Relaxed structures: P63mc InN(0001)A on P-3m1 CaMg2N2(0001)

4 cells of InN(0001)A on 4 of CaMg2N2(0001), with [2-1-10] along [11-20]; the film is strained by −0.5% and −0.5% in the plane and +0.4% along its normal. The learned potential PET-MAD placed the film on the substrate, for up to three pairs of terminations. DFT then relaxed up to 6 Å on each side of the interface, with the rest of the substrate held and the rest of the film rigid, and the same atoms of each slab alone.

The interface (12 Ca, 32 In, 24 Mg and 56 N atoms), relaxed in r2SCAN+rVV10:
124
Lattice="7.0463 0 0 -3.5231 6.1023 0 0 0 56" pbc="T T F"
Mg 1.762 1.019 7.55
Mg 5.285 1.019 7.55
Mg 0 4.07 7.55
Mg 3.523 4.07 7.55
N 0.001 2.035 8.141
N 3.524 2.035 8.141
N -1.761 5.086 8.141
N 1.762 5.086 8.141
Ca 0.007 0.004 9.743
Ca 3.53 0.004 9.743
Ca -1.755 3.055 9.743
Ca 1.768 3.055 9.743
N 1.763 1.017 11.369
N 5.286 1.017 11.369
N 0.001 4.068 11.369
N 3.524 4.068 11.369
Mg 0.001 2.034 11.914
Mg 3.524 2.034 11.914
Mg -1.761 5.085 11.914
Mg 1.762 5.085 11.914
Mg 1.762 1.017 13.603
Mg 5.285 1.017 13.603
Mg 0 4.068 13.603
Mg 3.523 4.068 13.603
N 0 2.034 14.161
N 3.523 2.034 14.161
N -1.762 5.085 14.161
N 1.762 5.085 14.161
Ca 0 0 15.778
Ca 3.523 0 15.778
Ca -1.762 3.051 15.778
Ca 1.762 3.051 15.778
N 1.762 1.017 17.395
N 5.285 1.017 17.395
N 0 4.068 17.395
N 3.523 4.068 17.395
Mg 0 2.034 17.953
Mg 3.523 2.034 17.953
Mg -1.762 5.085 17.953
Mg 1.762 5.085 17.953
Mg 1.762 1.017 19.639
Mg 5.285 1.042 19.649
Mg -0.022 4.055 19.649
Mg 3.545 4.056 19.65
N 0.001 2.033 20.202
N 3.522 2.034 20.202
N -1.761 5.086 20.202
N 1.762 5.085 20.208
Ca 0.022 0.015 21.761
Ca 3.5 0.012 21.76
Ca 1.763 3.025 21.761
Ca -1.761 3.051 22.01
N 1.762 1.017 23.097
N 5.287 1.022 23.507
N -0.004 4.066 23.507
N 3.527 4.065 23.507
Mg 1.762 5.085 23.944
Mg 0.213 1.914 24.094
Mg 3.315 1.911 24.093
Mg -1.762 5.328 24.093
In 5.288 1.072 25.849
In -0.048 4.042 25.849
In 3.57 4.039 25.848
N 0.087 1.986 26.21
N 3.44 1.983 26.21
N -1.763 5.183 26.21
N 1.762 5.085 26.256
In 0.048 2.007 28.359
In 3.478 2.006 28.36
In -1.761 5.138 28.36
In 1.762 5.085 28.476
N 1.763 1.016 29.137
N 5.286 1.036 29.075
N -0.016 4.058 29.075
N 3.541 4.058 29.075
In 1.762 1.016 31.255
In 5.286 1.016 31.255
In 0.001 4.067 31.255
In 3.524 4.067 31.255
N 0.001 2.034 31.962
N 3.524 2.034 31.962
N -1.761 5.085 31.962
N 1.762 5.085 31.962
In 0.001 2.033 34.128
In 3.524 2.033 34.128
In -1.761 5.085 34.128
In 1.763 5.085 34.128
N 1.762 1.016 34.835
N 5.286 1.016 34.835
N 0.001 4.067 34.835
N 3.524 4.067 34.835
In 1.762 1.016 37.001
In 5.286 1.016 37.001
In 0.001 4.067 37.001
In 3.524 4.067 37.001
N 0.001 2.034 37.708
N 3.524 2.034 37.708
N -1.761 5.085 37.708
N 1.762 5.085 37.708
In 0.001 2.033 39.873
In 3.524 2.033 39.873
In -1.761 5.085 39.873
In 1.763 5.085 39.873
N 1.762 1.016 40.581
N 5.286 1.016 40.581
N 0.001 4.067 40.581
N 3.524 4.067 40.581
In 1.763 1.015 42.738
In 5.286 1.011 42.766
In 0.006 4.069 42.766
In 3.52 4.069 42.766
N 0.01 2.028 43.398
N 3.516 2.028 43.401
N -1.76 5.093 43.4
N 1.763 5.084 43.42
In -0.01 2.036 45.596
In 3.534 2.037 45.601
In -1.76 5.069 45.599
In 1.763 5.08 45.66
N 5.285 1.013 46.088
N 0.001 4.063 46.088
N 3.525 4.065 46.093
N 1.762 1.013 46.285
In 1.748 1.014 48.478

The strained slab of P63mc InN(0001)A alone (32 In and 32 N atoms), relaxed in r2SCAN+rVV10:
64
Lattice="7.0463 0 0 -3.5231 6.1023 0 0 0 35.84" pbc="T T F"
In 5.288 1.073 6.601
In -0.047 4.04 6.601
In 3.57 4.04 6.6
N 0.061 2.001 6.928
N 3.47 2.002 6.929
N -1.762 5.148 6.929
N 1.762 5.086 6.942
In 0.038 2.012 9.096
In 3.487 2.012 9.097
In -1.761 5.127 9.098
In 1.763 5.085 9.217
N 5.286 1.028 9.815
N -0.009 4.062 9.815
N 3.534 4.061 9.816
N 1.763 1.016 9.861
In 1.763 1.016 11.996
In 5.286 1.016 11.996
In 0.001 4.067 11.996
In 3.524 4.067 11.996
N 0.001 2.033 12.704
N 3.525 2.033 12.704
N -1.76 5.084 12.704
N 1.763 5.084 12.704
In 0.001 2.033 14.869
In 3.525 2.033 14.869
In -1.76 5.084 14.869
In 1.763 5.084 14.869
N 1.763 1.016 15.576
N 5.286 1.016 15.576
N 0.001 4.067 15.576
N 3.524 4.067 15.576
In 1.763 1.016 17.742
In 5.286 1.016 17.742
In 0.001 4.067 17.742
In 3.524 4.067 17.742
N 0.001 2.033 18.449
N 3.525 2.033 18.449
N -1.76 5.084 18.449
N 1.763 5.084 18.449
In 0.001 2.033 20.614
In 3.525 2.033 20.614
In -1.76 5.084 20.614
In 1.763 5.084 20.614
N 1.763 1.016 21.322
N 5.286 1.016 21.322
N 0.001 4.067 21.322
N 3.524 4.067 21.322
In 1.764 1.014 23.479
In 5.286 1.01 23.507
In 0.006 4.068 23.507
In 3.521 4.068 23.507
N 0.01 2.028 24.139
N 3.517 2.027 24.142
N -1.76 5.092 24.141
N 1.764 5.083 24.161
In -0.009 2.035 26.337
In 3.535 2.036 26.342
In -1.76 5.068 26.34
In 1.764 5.08 26.401
N 5.286 1.012 26.829
N 0.002 4.062 26.829
N 3.525 4.064 26.834
N 1.762 1.012 27.026
In 1.749 1.014 29.219

The interface (12 Ca, 32 In, 24 Mg and 56 N atoms), relaxed in r2SCAN+rVV10:
124
Lattice="7.0463 0 0 -3.5231 6.1023 0 0 0 53.76" pbc="T T F"
Mg 1.762 1.019 7.207
Mg 5.285 1.019 7.207
Mg 0 4.07 7.207
Mg 3.523 4.07 7.207
N 0.001 2.035 7.798
N 3.524 2.035 7.798
N -1.761 5.086 7.798
N 1.762 5.086 7.798
Ca 0.007 0.004 9.4
Ca 3.53 0.004 9.4
Ca -1.755 3.055 9.4
Ca 1.768 3.055 9.4
N 1.763 1.017 11.026
N 5.286 1.017 11.026
N 0.001 4.068 11.026
N 3.524 4.068 11.026
Mg 0.001 2.034 11.571
Mg 3.524 2.034 11.571
Mg -1.761 5.085 11.571
Mg 1.762 5.085 11.571
Mg 1.762 1.017 13.26
Mg 5.285 1.017 13.26
Mg 0 4.068 13.26
Mg 3.523 4.068 13.26
N 0 2.034 13.819
N 3.523 2.034 13.819
N -1.762 5.085 13.819
N 1.762 5.085 13.819
Ca 0 0 15.435
Ca 3.523 0 15.435
Ca -1.762 3.051 15.435
Ca 1.762 3.051 15.435
N 1.762 1.017 17.052
N 5.285 1.017 17.052
N 0 4.068 17.052
N 3.523 4.068 17.052
Mg 0 2.034 17.61
Mg 3.523 2.034 17.61
Mg -1.762 5.085 17.61
Mg 1.762 5.085 17.61
Mg 1.755 1.023 19.302
Mg 5.295 1.012 19.311
Mg 0.01 4.063 19.324
Mg 3.516 4.072 19.302
N 0.01 2.023 19.881
N 3.516 2.039 19.863
N -1.776 5.095 19.87
N 1.777 5.083 19.881
Ca -1.728 3.057 21.435
Ca 0.015 6.075 21.432
Ca 1.734 3.071 21.538
Ca 7.037 0.006 21.55
N 5.244 1.043 22.731
N -0.018 4.083 22.789
N 1.743 1.033 23.583
N 3.507 4.089 23.578
Mg -0.066 2.164 23.823
Mg -1.642 5.024 23.838
Mg 1.62 5.09 23.821
Mg 3.595 2.001 23.865
N 5.349 0.989 24.293
In 1.682 1.055 26.064
In 3.458 4.136 26.062
In -0.008 4.086 26.155
In 5.245 1.052 26.426
N 3.422 2.105 26.775
N -1.826 5.133 26.783
N -0.006 2.059 26.924
N 1.748 5.096 26.926
In 3.445 2.094 29.018
In -1.821 5.133 29.001
In -0.03 2.075 29.091
In 1.724 5.113 29.092
N 1.728 1.046 29.734
N 5.214 1.073 29.707
N -0.066 4.121 29.726
N 3.493 4.105 29.735
In 1.715 1.061 31.906
In 5.238 1.061 31.906
In -0.047 4.112 31.906
In 3.476 4.112 31.906
N -0.047 2.078 32.614
N 3.476 2.078 32.614
N -1.808 5.129 32.614
N 1.715 5.129 32.614
In -0.047 2.078 34.779
In 3.476 2.078 34.779
In -1.808 5.129 34.779
In 1.715 5.129 34.779
N 1.715 1.061 35.486
N 5.238 1.061 35.486
N -0.047 4.112 35.486
N 3.476 4.112 35.486
In 1.715 1.061 37.652
In 5.238 1.061 37.652
In -0.047 4.112 37.652
In 3.476 4.112 37.652
N -0.047 2.078 38.359
N 3.476 2.078 38.359
N -1.808 5.129 38.359
N 1.715 5.129 38.359
In -0.047 2.078 40.525
In 3.476 2.078 40.525
In -1.808 5.129 40.525
In 1.715 5.129 40.525
N 1.715 1.061 41.232
N 5.238 1.061 41.232
N -0.047 4.112 41.232
N 3.476 4.112 41.232
In 1.716 1.04 43.396
In 5.24 1.06 43.379
In -0.063 4.123 43.396
In 3.496 4.122 43.397
N -0.058 2.072 44.09
N 3.491 2.07 44.09
N -1.807 5.13 44.061
N 1.716 5.145 44.09
In 0.145 2.189 46.244
In 3.295 2.182 46.245
In 1.721 4.909 46.246
In -1.802 5.13 46.281
N 1.717 1.026 46.878
N -0.072 4.131 46.884
N 3.515 4.126 46.876

The strained slab of P63mc InN(0001)A alone (32 In and 32 N atoms), relaxed in r2SCAN+rVV10:
64
Lattice="7.0463 0 0 -3.5231 6.1023 0 0 0 35.84" pbc="T T F"
N 0.005 0.003 6.869
In 1.611 0.93 8.051
In 5.444 0.931 8.05
In 3.527 4.25 8.051
N 3.528 2.037 8.54
In 0.004 4.071 8.687
N 0.004 2.042 9.023
N -1.754 5.086 9.023
N 1.762 5.087 9.023
In 3.527 2.037 10.869
In 0.004 2.011 11.168
In -1.78 5.101 11.168
In 1.787 5.101 11.168
N 1.814 1.048 11.778
N 5.24 1.048 11.778
N 3.527 4.015 11.778
N 0.004 4.071 11.805
In 1.765 1.019 13.954
In 5.288 1.019 13.954
In 0.003 4.07 13.954
In 3.526 4.07 13.954
N 0.003 2.036 14.661
N 3.526 2.036 14.661
N -1.758 5.087 14.661
N 1.765 5.087 14.661
In 0.003 2.036 16.827
In 3.526 2.036 16.827
In -1.758 5.087 16.827
In 1.765 5.087 16.827
N 1.765 1.019 17.534
N 5.288 1.019 17.534
N 0.003 4.07 17.534
N 3.526 4.07 17.534
In 1.765 1.019 19.7
In 5.288 1.019 19.7
In 0.003 4.07 19.7
In 3.526 4.07 19.7
N 0.003 2.036 20.407
N 3.526 2.036 20.407
N -1.758 5.087 20.407
N 1.765 5.087 20.407
In 0.003 2.036 22.572
In 3.526 2.036 22.572
In -1.758 5.087 22.572
In 1.765 5.087 22.572
N 1.765 1.019 23.279
N 5.288 1.019 23.279
N 0.003 4.07 23.279
N 3.526 4.07 23.279
In 1.766 0.998 25.444
In 5.29 1.018 25.427
In -0.013 4.081 25.443
In 3.546 4.08 25.445
N -0.008 2.03 26.137
N 3.541 2.028 26.137
N -1.757 5.088 26.109
N 1.766 5.103 26.138
In 0.195 2.147 28.292
In 3.345 2.14 28.293
In 1.771 4.867 28.294
In -1.752 5.088 28.329
N 1.767 0.984 28.926
N -0.022 4.089 28.931
N 3.565 4.084 28.924
